Relaxed surfaces of WFe39As4Co2Si12 (Cmm2)

Miller indices refer to the conventional cell with roughly a = 7.9 Å, b = 7.9 Å, c = 22.6 Å. A slab's termination, or an adsorbate's site, needn't be the most stable one. Unless it was free, the lattice is the bulk crystal's, which may come from another functional.

A (001) slab (4 As, 2 Co, 39 Fe, 12 Si and 1 W atoms, net moment 91.6 μB), relaxed in r2SCAN with the first 32 atoms held:
58
Lattice="5.4776 0 0 0.0009 5.4776 0 0 0 35.6029" pbc="T T F"
As 2.739 0 5.99
As 0 2.739 5.99
W 0 0 6.195
Fe 2.739 2.739 6.275
Fe 1.383 1.383 7.719
Fe 4.095 1.383 7.719
Fe 1.384 4.095 7.719
Fe 4.095 4.095 7.719
Si 0 0 9.225
Fe 2.739 0 9.261
Fe 0 2.739 9.261
Si 2.739 2.739 9.298
Fe 1.364 1.364 10.72
Fe 4.114 1.364 10.722
Fe 1.365 4.113 10.722
Fe 4.114 4.114 10.72
Fe 0 0 12.196
Si 2.739 0 12.183
Si 0 2.739 12.183
Fe 2.739 2.739 12.189
Fe 1.371 1.37 13.673
Fe 4.108 1.37 13.678
Fe 1.371 4.107 13.678
Fe 4.108 4.107 13.673
Fe 2.739 0 15.132
Fe 0 2.739 15.132
Si 0 0 15.195
Si 2.739 2.739 15.198
Co 1.369 1.369 16.578
Fe 4.109 1.369 16.578
Fe 1.37 4.109 16.578
Co 4.109 4.109 16.578
Fe 0 0 18.027
Si 2.739 0 17.968
Si 0 2.739 17.968
Fe 2.739 2.739 18.026
Fe 1.37 1.37 19.49
Fe 4.108 1.37 19.484
Fe 1.37 4.108 19.484
Fe 4.109 4.108 19.49
Si 0 0 20.973
Fe 2.739 0 20.969
Fe 0 2.739 20.969
Si 2.739 2.739 20.975
Fe 1.369 1.369 22.462
Fe 4.109 1.369 22.46
Fe 1.369 4.109 22.46
Fe 4.11 4.109 22.462
Fe 0 0 23.944
Si 2.739 0 23.921
Si 0 2.739 23.921
Fe 2.739 2.739 23.939
Fe 1.372 1.372 25.474
Fe 4.106 1.372 25.473
Fe 1.373 4.106 25.473
Fe 4.106 4.106 25.474
As 0 0 26.89
As 2.739 2.739 26.899

A (001) slab with H added as an adsorbate (8 As, 4 Co, 78 Fe, 1 H, 24 Si and 2 W atoms, net moment 181.9 μB), relaxed in r2SCAN with the first 60 atoms held:
117
Lattice="-5.4766 5.4776 0 -5.4785 -5.4776 0 0 0 35.6029" pbc="T T F"
As -2.739 -2.739 6.214
As -5.478 0 6.246
As 0 0 6.246
As -2.738 2.739 6.214
Fe -4.1 -4.099 7.651
Fe -6.856 -1.378 7.651
Fe -4.099 -1.378 7.652
Fe -1.379 -1.378 7.651
Fe -6.856 1.378 7.652
Fe -4.099 1.378 7.651
Fe -1.378 1.378 7.652
Fe -4.098 4.099 7.652
Si -5.478 -2.739 9.205
Fe -2.739 -2.739 9.194
Si -8.216 0 9.205
Fe -5.478 0 9.173
Si -2.739 0 9.205
Fe 0 0 9.173
Si -5.477 2.739 9.205
Fe -2.738 2.739 9.194
Fe -4.114 -4.113 10.662
Fe -6.842 -1.365 10.662
Fe -4.113 -1.365 10.664
Fe -1.365 -1.365 10.662
Fe -6.842 1.365 10.664
Fe -4.113 1.365 10.662
Fe -1.364 1.365 10.664
Fe -4.112 4.113 10.664
Fe -5.478 -2.739 12.148
Si -2.739 -2.739 12.142
Fe -8.216 0 12.148
Fe -2.739 0 12.148
Fe -5.477 2.739 12.148
Si -2.738 2.739 12.142
Si -5.478 0 12.154
Si 0 0 12.154
Fe -4.108 -4.107 13.626
Fe -6.848 -1.37 13.626
Fe -4.107 -1.37 13.631
Fe -1.371 -1.37 13.626
Fe -6.848 1.37 13.631
Fe -4.107 1.37 13.626
Fe -1.37 1.37 13.631
Fe -4.106 4.107 13.631
Si -5.478 -2.739 15.14
Fe -2.739 -2.739 15.081
Si -8.216 0 15.14
Fe -5.478 0 15.079
Si -2.739 0 15.14
Fe 0 0 15.079
Si -5.477 2.739 15.14
Fe -2.738 2.739 15.081
Co -4.109 -4.109 16.525
Co -6.847 -1.369 16.525
Fe -4.109 -1.369 16.525
Co -1.369 -1.369 16.525
Fe -6.846 1.369 16.525
Co -4.108 1.369 16.525
Fe -1.369 1.369 16.525
Fe -4.108 4.109 16.525
Si -2.739 -2.739 17.907
Si -5.478 0 17.911
Si 0 0 17.912
Si -2.738 2.739 17.907
Fe -5.478 -2.739 17.972
Fe -8.216 0 17.972
Fe -2.739 0 17.972
Fe -5.477 2.739 17.972
Fe -4.107 -4.106 19.438
Fe -6.848 -1.37 19.439
Fe -4.108 -1.37 19.434
Fe -1.371 -1.371 19.438
Fe -6.848 1.37 19.434
Fe -4.107 1.37 19.439
Fe -1.371 1.371 19.433
Fe -4.106 4.106 19.433
Si -5.478 -2.74 20.936
Fe -2.739 -2.739 20.93
Si -8.218 0 20.936
Fe -5.478 0 20.921
Si -2.737 0 20.936
Fe 0 0 20.918
Si -5.477 2.74 20.936
Fe -2.738 2.739 20.93
Fe -4.116 -4.115 22.404
Fe -6.842 -1.364 22.404
Fe -4.114 -1.364 22.402
Fe -1.363 -1.363 22.404
Fe -6.841 1.364 22.402
Fe -4.113 1.364 22.404
Fe -1.362 1.363 22.402
Fe -4.114 4.115 22.402
Si -2.739 -2.739 23.83
Si -2.738 2.739 23.83
Fe -5.478 -2.742 23.864
Fe -8.219 0 23.864
Si -5.478 0 23.885
Fe -2.736 0 23.864
Si 0 0 23.895
Fe -5.477 2.742 23.864
Fe -4.105 -4.104 25.413
Fe -6.86 -1.382 25.396
Fe -4.096 -1.382 25.395
Fe -1.373 -1.373 25.413
Fe -6.859 1.382 25.395
Fe -4.095 1.382 25.396
Fe -1.373 1.373 25.413
Fe -4.104 4.104 25.413
Fe -2.739 -2.739 26.835
Fe -2.738 2.739 26.835
W -5.478 0 26.913
W 0 0 27.006
As -5.478 -2.719 27.115
As -8.197 0 27.115
As -2.758 0 27.115
As -5.477 2.719 27.115
H 0 0 28.733

A (001) slab with S added as an adsorbate (8 As, 4 Co, 78 Fe, 1 S, 24 Si and 2 W atoms, net moment 181.1 μB), relaxed in r2SCAN with the first 60 atoms held:
117
Lattice="-5.4766 5.4776 0 -5.4785 -5.4776 0 0 0 35.6029" pbc="T T F"
As -2.739 -2.739 6.214
As -5.478 0 6.246
As 0 0 6.246
As -2.738 2.739 6.214
Fe -4.1 -4.099 7.651
Fe -6.856 -1.378 7.651
Fe -4.099 -1.378 7.652
Fe -1.379 -1.378 7.651
Fe -6.856 1.378 7.652
Fe -4.099 1.378 7.651
Fe -1.378 1.378 7.652
Fe -4.098 4.099 7.652
Si -5.478 -2.739 9.205
Fe -2.739 -2.739 9.194
Si -8.216 0 9.205
Fe -5.478 0 9.173
Si -2.739 0 9.205
Fe 0 0 9.173
Si -5.477 2.739 9.205
Fe -2.738 2.739 9.194
Fe -4.114 -4.113 10.662
Fe -6.842 -1.365 10.662
Fe -4.113 -1.365 10.664
Fe -1.365 -1.365 10.662
Fe -6.842 1.365 10.664
Fe -4.113 1.365 10.662
Fe -1.364 1.365 10.664
Fe -4.112 4.113 10.664
Fe -5.478 -2.739 12.148
Si -2.739 -2.739 12.142
Fe -8.216 0 12.148
Fe -2.739 0 12.148
Fe -5.477 2.739 12.148
Si -2.738 2.739 12.142
Si -5.478 0 12.154
Si 0 0 12.154
Fe -4.108 -4.107 13.626
Fe -6.848 -1.37 13.626
Fe -4.107 -1.37 13.631
Fe -1.371 -1.37 13.626
Fe -6.848 1.37 13.631
Fe -4.107 1.37 13.626
Fe -1.37 1.37 13.631
Fe -4.106 4.107 13.631
Si -5.478 -2.739 15.14
Fe -2.739 -2.739 15.081
Si -8.216 0 15.14
Fe -5.478 0 15.079
Si -2.739 0 15.14
Fe 0 0 15.079
Si -5.477 2.739 15.14
Fe -2.738 2.739 15.081
Co -4.109 -4.109 16.525
Co -6.847 -1.369 16.525
Fe -4.109 -1.369 16.525
Co -1.369 -1.369 16.525
Fe -6.846 1.369 16.525
Co -4.108 1.369 16.525
Fe -1.369 1.369 16.525
Fe -4.108 4.109 16.525
Si -2.739 -2.739 17.91
Si -5.478 0 17.915
Si 0 0 17.912
Si -2.738 2.739 17.909
Fe -5.478 -2.738 17.974
Fe -8.215 0 17.974
Fe -2.74 0 17.974
Fe -5.477 2.738 17.974
Fe -4.108 -4.107 19.442
Fe -6.848 -1.37 19.445
Fe -4.107 -1.37 19.439
Fe -1.371 -1.37 19.442
Fe -6.848 1.37 19.439
Fe -4.107 1.37 19.445
Fe -1.37 1.371 19.436
Fe -4.106 4.107 19.436
Si -5.478 -2.742 20.941
Fe -2.739 -2.739 20.935
Si -8.22 0 20.941
Fe -5.478 0 20.928
Si -2.735 0 20.941
Fe 0 0 20.926
Si -5.477 2.742 20.941
Fe -2.738 2.739 20.936
Fe -4.114 -4.113 22.411
Fe -6.843 -1.365 22.411
Fe -4.113 -1.365 22.409
Fe -1.365 -1.364 22.411
Fe -6.843 1.365 22.409
Fe -4.112 1.365 22.411
Fe -1.364 1.364 22.409
Fe -4.113 4.113 22.409
Si -2.739 -2.739 23.846
Si -2.738 2.739 23.846
Fe -5.478 -2.749 23.875
Fe -8.226 0 23.875
Si -5.478 0 23.889
Fe -2.729 0 23.875
Si 0 0 23.903
Fe -5.477 2.749 23.875
Fe -4.111 -4.11 25.444
Fe -6.861 -1.383 25.379
Fe -4.095 -1.383 25.378
Fe -1.367 -1.367 25.444
Fe -6.86 1.383 25.378
Fe -4.094 1.383 25.379
Fe -1.367 1.367 25.444
Fe -4.11 4.11 25.444
Fe -2.739 -2.739 26.842
Fe -2.738 2.739 26.842
W -5.478 0 26.889
As -5.478 -2.678 27.063
As -8.155 0 27.063
As -2.8 0 27.063
W 0 0 27.123
As -5.477 2.678 27.063
S 0 0 29.309

A (001) slab (8 As, 4 Co, 78 Fe, 24 Si and 2 W atoms, net moment 183.2 μB), relaxed in r2SCAN with the first 60 atoms held:
116
Lattice="-5.4766 5.4776 0 -5.4785 -5.4776 0 0 0 35.6029" pbc="T T F"
As -2.739 -2.739 6.214
As -5.478 0 6.246
As 0 0 6.246
As -2.738 2.739 6.214
Fe -4.1 -4.099 7.651
Fe -6.856 -1.378 7.651
Fe -4.099 -1.378 7.652
Fe -1.379 -1.378 7.651
Fe -6.856 1.378 7.652
Fe -4.099 1.378 7.651
Fe -1.378 1.378 7.652
Fe -4.098 4.099 7.652
Si -5.478 -2.739 9.205
Fe -2.739 -2.739 9.194
Si -8.216 0 9.205
Fe -5.478 0 9.173
Si -2.739 0 9.205
Fe 0 0 9.173
Si -5.477 2.739 9.205
Fe -2.738 2.739 9.194
Fe -4.114 -4.113 10.662
Fe -6.842 -1.365 10.662
Fe -4.113 -1.365 10.664
Fe -1.365 -1.365 10.662
Fe -6.842 1.365 10.664
Fe -4.113 1.365 10.662
Fe -1.364 1.365 10.664
Fe -4.112 4.113 10.664
Fe -5.478 -2.739 12.148
Si -2.739 -2.739 12.142
Fe -8.216 0 12.148
Fe -2.739 0 12.148
Fe -5.477 2.739 12.148
Si -2.738 2.739 12.142
Si -5.478 0 12.154
Si 0 0 12.154
Fe -4.108 -4.107 13.626
Fe -6.848 -1.37 13.626
Fe -4.107 -1.37 13.631
Fe -1.371 -1.37 13.626
Fe -6.848 1.37 13.631
Fe -4.107 1.37 13.626
Fe -1.37 1.37 13.631
Fe -4.106 4.107 13.631
Si -5.478 -2.739 15.14
Fe -2.739 -2.739 15.081
Si -8.216 0 15.14
Fe -5.478 0 15.079
Si -2.739 0 15.14
Fe 0 0 15.079
Si -5.477 2.739 15.14
Fe -2.738 2.739 15.081
Co -4.109 -4.109 16.525
Co -6.847 -1.369 16.525
Fe -4.109 -1.369 16.525
Co -1.369 -1.369 16.525
Fe -6.846 1.369 16.525
Co -4.108 1.369 16.525
Fe -1.369 1.369 16.525
Fe -4.108 4.109 16.525
Si -2.739 -2.739 17.907
Si -5.478 0 17.913
Si 0 0 17.912
Si -2.738 2.739 17.907
Fe -5.478 -2.739 17.973
Fe -8.216 0 17.973
Fe -2.739 0 17.973
Fe -5.477 2.739 17.973
Fe -4.107 -4.107 19.441
Fe -6.849 -1.371 19.441
Fe -4.107 -1.371 19.436
Fe -1.371 -1.371 19.441
Fe -6.849 1.371 19.436
Fe -4.106 1.371 19.441
Fe -1.371 1.371 19.436
Fe -4.106 4.107 19.436
Si -5.478 -2.738 20.939
Fe -2.739 -2.739 20.934
Si -8.216 0 20.939
Fe -5.478 0 20.919
Si -2.739 0 20.939
Fe 0 0 20.92
Si -5.477 2.738 20.939
Fe -2.738 2.739 20.934
Fe -4.116 -4.116 22.409
Fe -6.839 -1.361 22.409
Fe -4.116 -1.362 22.407
Fe -1.362 -1.362 22.409
Fe -6.839 1.362 22.407
Fe -4.116 1.361 22.409
Fe -1.362 1.362 22.407
Fe -4.115 4.116 22.407
Si -2.739 -2.739 23.831
Si -2.738 2.739 23.831
Fe -5.478 -2.739 23.87
Fe -8.216 0 23.87
Si -5.478 0 23.91
Fe -2.739 0 23.87
Si 0 0 23.907
Fe -5.477 2.739 23.87
Fe -4.096 -4.095 25.411
Fe -6.861 -1.383 25.411
Fe -4.094 -1.383 25.411
Fe -1.383 -1.383 25.411
Fe -6.861 1.383 25.411
Fe -4.094 1.383 25.411
Fe -1.383 1.383 25.411
Fe -4.094 4.095 25.411
Fe -2.739 -2.739 26.856
W -5.478 0 26.937
W 0 0 26.937
Fe -2.738 2.739 26.856
As -5.478 -2.739 27.14
As -8.216 0 27.14
As -2.739 0 27.14
As -5.477 2.739 27.14
